Relaxed surfaces of ScPt2Li (Fm-3m)

Miller indices refer to the conventional cell with roughly a = 6.3 Å. A slab's termination, or an adsorbate's site, needn't be the most stable one. Unless it was free, the lattice is the bulk crystal's, which may come from another functional.

A (110) slab (7 Li, 14 Pt and 7 Sc atoms), relaxed in r2SCAN:
28
Lattice="4.4443 0 0 0 6.2852 0 0 0 28.2328" pbc="T T F"
Li 0 3.143 7.104
Sc 0 0 7.395
Pt 2.222 1.58 7.512
Pt 2.222 4.705 7.512
Li 2.222 0 9.62
Pt 0 1.56 9.614
Pt 0 4.725 9.614
Sc 2.222 3.143 9.65
Sc 0 0 11.86
Pt 2.222 1.569 11.898
Li 0 3.143 11.873
Pt 2.222 4.716 11.898
Li 2.222 0 14.116
Pt 0 1.558 14.116
Sc 2.222 3.143 14.116
Pt 0 4.727 14.116
Pt 2.222 1.569 16.335
Pt 2.222 4.716 16.335
Sc 0 0 16.373
Li 0 3.143 16.359
Li 2.222 0 18.613
Pt 0 1.56 18.619
Sc 2.222 3.143 18.583
Pt 0 4.725 18.619
Pt 2.222 1.58 20.721
Pt 2.222 4.705 20.721
Sc 0 0 20.838
Li 0 3.143 21.129

A (111) slab (8 Li, 16 Pt and 8 Sc atoms), relaxed in r2SCAN:
32
Lattice="4.4443 0 0 0 7.6977 0 0 0 29.4149" pbc="T T F"
Li 0 2.304 7.371
Pt 2.222 1.087 8.572
Pt 0 4.736 8.575
Sc 0 7.371 9.122
Sc 2.222 3.629 9.346
Pt 0 2.24 10.142
Pt 2.222 6.228 10.197
Li 2.222 1.121 11.115
Li 0 4.944 11.094
Pt 0 7.547 11.902
Pt 2.222 3.739 12.06
Sc 0 2.434 12.854
Sc 2.222 6.353 12.908
Pt 2.222 1.236 13.841
Pt 0 5.048 13.782
Li 0 7.674 14.664
Li 2.222 3.872 14.751
Pt 0 2.612 15.574
Pt 2.222 6.499 15.633
Sc 0 5.194 16.507
Sc 2.222 1.415 16.561
Pt 0 0.11 17.355
Pt 2.222 4 17.513
Li 0 2.727 18.3
Li 2.222 6.602 18.321
Pt 0 5.319 19.218
Pt 2.222 1.609 19.273
Sc 0 0.22 20.069
Sc 2.222 4.175 20.293
Pt 0 2.762 20.842
Pt 2.222 6.811 20.839
Li 2.222 1.545 22.044

A (331) slab (16 Li, 32 Pt and 16 Sc atoms), relaxed in r2SCAN:
64
Lattice="8.8885 0 0 2.2221 9.6861 0 0 0 26.4353" pbc="T T F"
Li 4.42 2.918 7.348
Pt 2.277 1.228 8.036
Pt 6.558 1.252 8.047
Sc 6.646 9.456 8.248
Sc 11.076 9.553 8.155
Li 2.21 6.435 8.55
Li 6.605 6.425 8.588
Pt 4.382 7.941 8.615
Pt 8.889 7.952 8.633
Pt 4.4 5.006 9.252
Pt 8.853 5.144 9.309
Sc 2.126 3.492 9.501
Sc 6.683 3.507 9.535
Pt 8.851 1.939 9.901
Pt 4.409 2.034 9.907
Li 2.215 0.403 10.358
Li 6.62 0.412 10.363
Pt 2.201 8.615 10.669
Pt 6.636 8.577 10.753
Sc 4.407 7.049 11.057
Sc 8.879 7.082 11.099
Pt 2.203 5.519 11.378
Pt 6.639 5.547 11.402
Li 4.434 4.047 11.739
Li 8.866 4.047 11.736
Pt 2.213 2.56 12.075
Pt 6.648 2.555 12.105
Sc 4.423 1.038 12.491
Sc 8.888 1.03 12.476
Pt 4.437 9.169 12.829
Pt 8.879 9.207 12.833
Li 6.665 7.642 13.246
Li 2.223 7.652 13.19
Pt 4.451 6.125 13.607
Pt 8.898 6.087 13.602
Sc 2.244 4.57 13.945
Sc 6.667 4.577 13.96
Pt 8.907 3.052 14.33
Pt 4.454 3.047 14.361
Li 2.232 1.561 14.697
Li 6.689 1.561 14.7
Pt 0.027 0.061 15.033
Pt 4.463 0.089 15.057
Sc 8.898 8.212 15.337
Sc 4.482 8.245 15.378
Pt 2.253 6.717 15.682
Pt 6.688 6.679 15.767
Li 4.452 5.205 16.078
Li 8.935 5.196 16.072
Pt 2.257 3.574 16.528
Pt 6.704 3.668 16.534
Sc 4.541 2.115 16.935
Sc 8.872 2.101 16.9
Pt 6.702 0.464 17.126
Pt 2.267 0.602 17.183
Pt 8.889 7.342 17.803
Pt 4.507 7.353 17.82
Li 2.283 8.869 17.848
Li 6.679 8.859 17.885
Sc 2.242 5.837 18.187
Sc 6.701 5.741 18.28
Pt 4.389 4.379 18.399
Pt 8.997 4.356 18.388
Li 2.246 2.689 19.088

A (221) slab (10 Li, 20 Pt and 10 Sc atoms), relaxed in r2SCAN:
40
Lattice="4.4443 0 0 0 13.3328 0 0 0 25.3753" pbc="T T F"
Pt 2.222 0.964 7.736
Li 2.222 6.554 7.861
Sc 0 13.011 8.138
Li 0 9.986 8.583
Pt 2.222 11.463 8.607
Pt 0 5.006 8.679
Sc 2.222 3.462 8.874
Pt 0 2.036 9.522
Pt 2.222 8.81 9.506
Sc 0 7.298 10.008
Li 2.222 0.571 10.155
Pt 2.222 5.808 10.474
Pt 0 12.486 10.734
Li 0 4.365 11.125
Sc 2.222 11.024 11.166
Pt 2.222 2.94 11.558
Pt 0 9.557 11.569
Li 2.222 8.096 12.046
Sc 0 1.488 12.215
Pt 0 6.68 12.64
Pt 2.222 13.32 12.735
Sc 2.222 5.178 13.16
Li 0 11.903 13.329
Pt 0 3.726 13.818
Pt 2.222 10.442 13.806
Li 2.222 2.302 14.25
Sc 0 8.976 14.21
Pt 2.222 7.514 14.641
Pt 0 0.858 14.902
Li 0 6.095 15.22
Sc 2.222 12.701 15.367
Pt 2.222 4.631 15.853
Pt 0 11.189 15.869
Sc 0 3.205 16.502
Pt 2.222 1.66 16.696
Pt 0 8.536 16.768
Li 2.222 10.014 16.792
Sc 2.222 6.988 17.237
Li 0 0.113 17.515
Pt 0 5.702 17.639
